Relaxed crystal structures

CuAl2Sn2P5 (I4/mmm), relaxed in r2SCAN+rVV10:
{"group": "I4/mmm", "cell": {"a": 3.711, "c": 25.854}, "sites": [["Cu", "2a", 0, 0, 0], ["Al", "4e", 0, 0, 0.4069], ["Sn", "4e", 0, 0, 0.1943], ["P", "2b", 0, 0, 0.5], ["P", "4e", 0, 0, 0.0909], ["P", "4e", 0, 0, 0.3066]]}

CuAl2Sn2P5 (C2), relaxed in r2SCAN+rVV10:
{"group": "C2", "cell": {"a": 5.567, "b": 27.845, "c": 5.561, "beta": 90.01}, "sites": [["Al", "2a", 0, 0, 0], ["Al", "2b", 0, 0.5002, 0.5], ["Sn", "2a", 0, 0.5952, 0], ["Cu", "2b", 0, 0.0956, 0.5], ["Sn", "2a", 0, 0.1963, 0], ["Al", "2b", 0, 0.6962, 0.5], ["Sn", "2b", 0, 0.2969, 0.5], ["Cu", "2a", 0, 0.7976, 0], ["Sn", "2b", 0, 0.8977, 0.5], ["Al", "2a", 0, 0.3987, 0], ["P", "4c", 0.2314, 0.0463, 0.2679], ["P", "4c", 0.2425, 0.1445, 0.7198], ["P", "4c", 0.2811, 0.2488, 0.2427], ["P", "4c", 0.2562, 0.3464, 0.7815], ["P", "4c", 0.2401, 0.4507, 0.2397]]}

CuAl2Sn2P5 (P3m1), relaxed in r2SCAN+rVV10:
{"group": "P3m1", "cell": {"a": 3.865, "c": 16.393}, "sites": [["Sn", "1a", 0, 0, 0], ["P", "1b", "1/3", "2/3", 0.0753], ["Al", "1b", "1/3", "2/3", 0.2236], ["P", "1c", "2/3", "1/3", 0.2666], ["Cu", "1c", "2/3", "1/3", 0.4069], ["P", "1a", 0, 0, 0.4487], ["P", "1a", 0, 0, 0.5821], ["Al", "1b", "1/3", "2/3", 0.6314], ["P", "1b", "1/3", "2/3", 0.775], ["Sn", "1c", "2/3", "1/3", 0.8529]]}

CuAl2Sn2P5 (P1), relaxed in r2SCAN+rVV10:
{"group": "P1", "cell": {"a": 7.838, "b": 17.076, "c": 6.482, "alpha": 90, "beta": 90.03, "gamma": 96.61}, "sites": [["Al", "1a", 0, 0, 0], ["Al", "1a", 0.4997, -0.0002, -0.0006], ["Sn", "1a", 0.2977, 0.1892, 0.0134], ["Cu", "1a", 0.7974, 0.1912, 0.0179], ["Sn", "1a", 0.0968, 0.3929, 0.0124], ["Al", "1a", 0.5962, 0.3911, 0.0105], ["Sn", "1a", 0.3978, 0.5911, 0.0114], ["Cu", "1a", 0.8974, 0.5939, 0.0148], ["Sn", "1a", 0.1982, 0.7949, 0.0125], ["Al", "1a", 0.698, 0.7943, 0.01], ["Al", "1a", 0.0331, 0.1315, 0.5139], ["Al", "1a", 0.5331, 0.1312, 0.5127], ["Cu", "1a", 0.3288, 0.3234, 0.5144], ["Sn", "1a", 0.8293, 0.3238, 0.5108], ["Al", "1a", 0.1313, 0.525, 0.5109], ["Sn", "1a", 0.6305, 0.5235, 0.5112], ["Cu", "1a", 0.4299, 0.7269, 0.5146], ["Sn", "1a", 0.9324, 0.7274, 0.5116], ["Al", "1a", 0.2315, 0.9299, 0.5029], ["Sn", "1a", 0.7321, 0.927, 0.5016], ["P", "1a", 0.0096, -0.0005, 0.3717], ["P", "1a", 0.49, -0.0012, 0.3715], ["P", "1a", 0.299, 0.1953, 0.4015], ["P", "1a", 0.7972, 0.1865, 0.3692], ["P", "1a", 0.1162, 0.3929, 0.4012], ["P", "1a", 0.5748, 0.3857, 0.376], ["P", "1a", 0.3891, 0.5999, 0.4004], ["P", "1a", 0.9087, 0.5908, 0.3641], ["P", "1a", 0.2185, 0.7968, 0.4012], ["P", "1a", 0.6765, 0.788, 0.3758], ["P", "1a", 0.0126, 0.1282, 0.8783], ["P", "1a", 0.5513, 0.1279, 0.8775], ["P", "1a", 0.3404, 0.3269, 0.864], ["P", "1a", 0.8178, 0.3178, 0.9011], ["P", "1a", 0.1127, 0.5321, 0.876], ["P", "1a", 0.651, 0.5243, 0.9004], ["P", "1a", 0.4428, 0.7295, 0.8642], ["P", "1a", 0.9182, 0.7205, 0.9007], ["P", "1a", 0.2333, 0.9344, 0.8729], ["P", "1a", 0.7318, 0.9282, 0.8954]]}

CuAl2Sn2P5 (C2), relaxed in r2SCAN+rVV10:
{"group": "C2", "cell": {"a": 12.44, "b": 5.566, "c": 8.815, "beta": 135.08}, "sites": [["Cu", "2a", 0, 0, 0], ["Sn", "4c", 0.2051, 0.0148, 0.8031], ["Al", "4c", 0.6066, -0.0024, 0.4023], ["P", "4c", 0.083, 0.2466, 0.8942], ["P", "4c", 0.3119, 0.2717, 0.7035], ["P", "2b", 0, 0.7284, 0.5]]}

CuAl2Sn2P5 (C2), relaxed in r2SCAN+rVV10:
{"group": "C2", "cell": {"a": 5.561, "b": 27.858, "c": 11.121, "beta": 90}, "sites": [["Sn", "2a", 0, 0, 0], ["Al", "2b", 0, 0.0019, 0.5], ["Al", "4c", 0.5025, 0.0005, 0.2524], ["Sn", "4c", -0.0034, 0.0989, 0.2535], ["Cu", "2a", 0, 0.5997, 0], ["Cu", "2b", 0, 0.598, 0.5], ["Sn", "4c", 0.4983, 0.1999, 0.2497], ["Al", "2a", 0, 0.1999, 0], ["Al", "2b", 0, 0.1996, 0.5], ["Sn", "2a", 0, 0.8018, 0], ["Sn", "2b", 0, 0.7994, 0.5], ["Cu", "4c", -0.0025, 0.301, 0.2478], ["Sn", "2b", 0, 0.3994, 0.5], ["Al", "2a", 0, 0.3976, 0], ["Al", "4c", 0.5033, 0.3994, 0.2475], ["P", "4c", 0.2808, 0.0513, 0.122], ["P", "4c", 0.2689, 0.0483, 0.6158], ["P", "4c", 0.2591, 0.1477, 0.3912], ["P", "4c", 0.2559, 0.1478, 0.8892], ["P", "4c", 0.2202, 0.2521, 0.1278], ["P", "4c", 0.2178, 0.2517, 0.6297], ["P", "4c", 0.2437, 0.3484, 0.359], ["P", "4c", 0.2339, 0.3513, 0.8663], ["P", "4c", 0.235, 0.4474, 0.1302], ["P", "4c", 0.2629, 0.4524, 0.6301]]}

CuAl2Sn2P5 (P-4), relaxed in r2SCAN+rVV10:
{"group": "P-4", "cell": {"a": 7.865, "c": 27.862}, "sites": [["Sn", "1a", 0, 0, 0], ["Sn", "1c", 0.5, 0.5, 0], ["Al", "2g", 0, 0.5, 0], ["Sn", "4h", 0.2498, 0.25, 0.1009], ["Cu", "4h", 0.2496, 0.7501, 0.1009], ["Sn", "2g", 0, 0.5, 0.2018], ["Sn", "2g", 0, 0.5, 0.7983], ["Al", "2e", 0, 0, 0.2023], ["Al", "2f", 0.5, 0.5, 0.2016], ["Sn", "4h", 0.2554, 0.7488, 0.3026], ["Cu", "4h", 0.2538, 0.2495, 0.303], ["Sn", "2e", 0, 0, 0.4005], ["Al", "2f", 0.5, 0.5, 0.4004], ["Al", "2g", 0, 0.5, 0.4026], ["Al", "2g", 0, 0.5, 0.6], ["Al", "4h", 0.2548, 0.2556, 0.5002], ["P", "4h", 0.2617, 0.9811, 0.0521], ["P", "4h", 0.2381, 0.519, 0.0521], ["P", "4h", 0.9812, 0.2378, 0.1499], ["P", "4h", 0.519, 0.2617, 0.1496], ["P", "4h", 0.2392, 0.0184, 0.2542], ["P", "4h", 0.2621, 0.4799, 0.2538], ["P", "4h", 0.0189, 0.2632, 0.3501], ["P", "4h", 0.4827, 0.2496, 0.3536], ["P", "4h", 0.2613, 0.001, 0.4537], ["P", "4h", 0.2518, 0.4997, 0.4503]]}

CuAl2Sn2P5 (P1), relaxed in r2SCAN+rVV10:
{"group": "P1", "cell": {"a": 7.869, "b": 6.82, "c": 32.196, "alpha": 86.08, "beta": 90, "gamma": 90}, "sites": [["Sn", "1a", 0, 0, 0], ["Al", "1a", 0.5194, -0.0033, -0.0005], ["Sn", "1a", 0.2651, 0.5132, -0.0002], ["Cu", "1a", 0.7575, 0.499, -0.0004], ["Sn", "1a", 0.5123, 0.299, 0.1004], ["Al", "1a", 0.0105, 0.3002, 0.1001], ["Sn", "1a", 0.7609, 0.7987, 0.1003], ["Cu", "1a", 0.2615, 0.7992, 0.1001], ["Sn", "1a", 0.0111, 0.5995, 0.2009], ["Al", "1a", 0.511, 0.5997, 0.2008], ["Sn", "1a", 0.2611, 0.0992, 0.201], ["Cu", "1a", 0.7614, 0.0999, 0.201], ["Sn", "1a", 0.5112, 0.8989, 0.3016], ["Al", "1a", 0.0112, 0.8991, 0.3016], ["Sn", "1a", 0.7612, 0.3989, 0.3016], ["Cu", "1a", 0.2612, 0.3992, 0.3016], ["Sn", "1a", 0.0111, 0.1985, 0.4023], ["Al", "1a", 0.5112, 0.1988, 0.4022], ["Sn", "1a", 0.2612, 0.6984, 0.4023], ["Cu", "1a", 0.7612, 0.6987, 0.4024], ["Sn", "1a", 0.511, 0.4977, 0.5029], ["Al", "1a", 0.0113, 0.4981, 0.5029], ["Sn", "1a", 0.761, -0.0019, 0.5029], ["Cu", "1a", 0.2613, -0.0016, 0.503], ["Sn", "1a", 0.0112, 0.7982, 0.6035], ["Al", "1a", 0.5112, 0.7971, 0.6035], ["Sn", "1a", 0.261, 0.2973, 0.6039], ["Cu", "1a", 0.7613, 0.298, 0.6038], ["Sn", "1a", 0.5111, 0.0959, 0.7031], ["Al", "1a", 0.0119, 0.0964, 0.7048], ["Sn", "1a", 0.7628, 0.6, 0.7034], ["Cu", "1a", 0.261, 0.5969, 0.7059], ["Al", "1a", 0.0194, 0.3989, 0.8033], ["Al", "1a", 0.5013, 0.4044, 0.8038], ["Al", "1a", 0.257, 0.8873, 0.8031], ["Al", "1a", 0.764, 0.9011, 0.8038], ["Al", "1a", 0.0117, 0.7003, 0.9006], ["Al", "1a", 0.5104, 0.7014, 0.9018], ["Al", "1a", 0.261, 0.2005, 0.8994], ["Al", "1a", 0.76, 0.1984, 0.9017], ["P", "1a", 0.03, 0.9762, 0.0781], ["P", "1a", 0.4926, 0.962, 0.0732], ["P", "1a", 0.2503, 0.4907, 0.0779], ["P", "1a", 0.7725, 0.4688, 0.0702], ["P", "1a", -0.0073, 0.2619, 0.1739], ["P", "1a", 0.5298, 0.2759, 0.1788], ["P", "1a", 0.2726, 0.7689, 0.1709], ["P", "1a", 0.7494, 0.792, 0.1786], ["P", "1a", 0.0299, 0.5755, 0.2794], ["P", "1a", 0.4924, 0.5614, 0.2747], ["P", "1a", 0.2495, 0.0911, 0.2792], ["P", "1a", 0.7729, 0.0684, 0.2717], ["P", "1a", -0.0075, 0.8608, 0.3754], ["P", "1a", 0.53, 0.875, 0.3801], ["P", "1a", 0.2727, 0.368, 0.3723], ["P", "1a", 0.7495, 0.3909, 0.3799], ["P", "1a", 0.0299, 0.1745, 0.4807], ["P", "1a", 0.4924, 0.1604, 0.4759], ["P", "1a", 0.2495, 0.6903, 0.4806], ["P", "1a", 0.7728, 0.6674, 0.4731], ["P", "1a", -0.0074, 0.46, 0.5768], ["P", "1a", 0.5298, 0.4735, 0.5814], ["P", "1a", 0.2731, 0.9673, 0.5736], ["P", "1a", 0.7492, 0.9901, 0.5812], ["P", "1a", 0.0326, 0.7742, 0.6819], ["P", "1a", 0.4908, 0.7568, 0.6772], ["P", "1a", 0.2498, 0.291, 0.6822], ["P", "1a", 0.7744, 0.2671, 0.6745], ["P", "1a", 0.012, 0.073, 0.7789], ["P", "1a", 0.5091, 0.0716, 0.782], ["P", "1a", 0.26, 0.5727, 0.7774], ["P", "1a", 0.7606, 0.5711, 0.7822], ["P", "1a", 0.0095, 0.3732, 0.8775], ["P", "1a", 0.5116, 0.3755, 0.8777], ["P", "1a", 0.261, 0.8744, 0.8771], ["P", "1a", 0.761, 0.8743, 0.8774], ["P", "1a", -0.0099, 0.6611, 0.974], ["P", "1a", 0.531, 0.6803, 0.975], ["P", "1a", 0.2711, 0.17, 0.9736], ["P", "1a", 0.7477, 0.1944, 0.9748]]}

CuAlSn2P4 (Pc), relaxed in r2SCAN+rVV10:
{"group": "Pn", "cell": {"a": 7.862, "b": 6.82, "c": 6.509, "beta": 90.04}, "sites": [["Sn", "2a", 0.25, 0.8309, 0], ["Cu", "2a", 0.7491, 0.8345, 0.0035], ["Sn", "2a", -0.0003, 0.3375, 0.0003], ["Al", "2a", 0.4997, 0.3333, -0.0007], ["P", "2a", 0.2392, 0.8499, 0.3886], ["P", "2a", 0.7605, 0.8275, 0.3525], ["P", "2a", 0.0195, 0.337, 0.3887], ["P", "2a", 0.4799, 0.3181, 0.3642]]}

CuAl2Sn2P5 (P21212), relaxed in r2SCAN+rVV10:
{"group": "P2_12_12", "cell": {"a": 5.576, "b": 11.094, "c": 27.87}, "sites": [["Cu", "2a", 0, 0, 0.0505], ["Al", "2b", 0, 0.5, 0.0505], ["Sn", "4c", 0.5004, 0.25, 0.0505], ["Cu", "2a", 0, 0, 0.8485], ["Al", "2b", 0, 0.5, 0.8488], ["Sn", "4c", 0.0008, 0.2504, 0.1514], ["Cu", "2a", 0, 0, 0.2521], ["Al", "2b", 0, 0.5, 0.2525], ["Sn", "4c", 0.5023, 0.25, 0.2523], ["Cu", "2a", 0, 0, 0.6463], ["Al", "2b", 0, 0.5, 0.6476], ["Sn", "4c", 0.0088, 0.2538, 0.3532], ["Al", "2a", 0, 0, 0.4526], ["Al", "2b", 0, 0.5, 0.4511], ["Al", "4c", 0.4921, 0.2527, 0.4518], ["P", "4c", 0.757, 0.1097, 0.0013], ["P", "4c", 0.2432, 0.1099, 0.0995], ["P", "4c", 0.2567, 0.6096, 0.1023], ["P", "4c", 0.7572, 0.1097, 0.203], ["P", "4c", 0.7425, 0.6097, 0.2007], ["P", "4c", 0.2427, 0.1099, 0.3012], ["P", "4c", 0.2567, 0.6096, 0.3045], ["P", "4c", 0.7387, 0.1208, 0.4043], ["P", "4c", 0.7319, 0.6143, 0.4036], ["P", "4c", 0.2493, 0.1252, 0.5002]]}

CuAl2Sn2P5 (C2), relaxed in r2SCAN:
{"group": "C2", "cell": {"a": 5.582, "b": 27.923, "c": 5.576, "beta": 90}, "sites": [["Al", "2a", 0, 0, 0], ["Al", "2b", 0, 0.5001, 0.5], ["Sn", "2a", 0, 0.5952, 0], ["Cu", "2b", 0, 0.0956, 0.5], ["Sn", "2a", 0, 0.1963, 0], ["Al", "2b", 0, 0.6962, 0.5], ["Sn", "2b", 0, 0.297, 0.5], ["Cu", "2a", 0, 0.7977, 0], ["Sn", "2b", 0, 0.8978, 0.5], ["Al", "2a", 0, 0.3987, 0], ["P", "4c", 0.2317, 0.0463, 0.2676], ["P", "4c", 0.2426, 0.1445, 0.7201], ["P", "4c", 0.2809, 0.2487, 0.2429], ["P", "4c", 0.256, 0.3465, 0.7812], ["P", "4c", 0.2402, 0.4507, 0.2397]]}

CuAl2Sn2P5 (C2), relaxed in r2SCAN+rVV10:
{"group": "C2", "cell": {"a": 12.43, "b": 5.57, "c": 24.91, "beta": 90.19}, "sites": [["Cu", "4c", 0.0472, 0, 0.0764], ["Cu", "4c", 0.1523, 0.9971, 0.7211], ["Al", "4c", 0.0518, 0.4954, 0.8225], ["Al", "4c", 0.0541, 0.0064, 0.573], ["Al", "4c", 0.1498, 0.5005, 0.4764], ["Al", "4c", 0.2495, 0.4983, 0.6219], ["Sn", "4c", 0.0444, 0.4881, 0.3279], ["Sn", "4c", 0.1439, 0.4835, 0.9743], ["Sn", "4c", 0.1479, 0.9939, 0.2279], ["Sn", "4c", 0.2492, 0.4918, 0.1275], ["P", "2a", 0, 0.1962, 0], ["P", "2b", 0, 0.2549, 0.5], ["P", "4c", 0.0163, 0.7515, 0.7484], ["P", "4c", 0.0874, 0.2374, 0.1479], ["P", "4c", 0.0874, 0.7496, 0.8969], ["P", "4c", 0.0989, 0.763, 0.405], ["P", "4c", 0.1125, 0.2292, 0.6478], ["P", "4c", 0.1868, 0.7627, 0.0521], ["P", "4c", 0.1907, 0.2371, 0.7928], ["P", "4c", 0.2016, 0.7542, 0.5488], ["P", "4c", 0.2108, 0.2528, 0.3048]]}
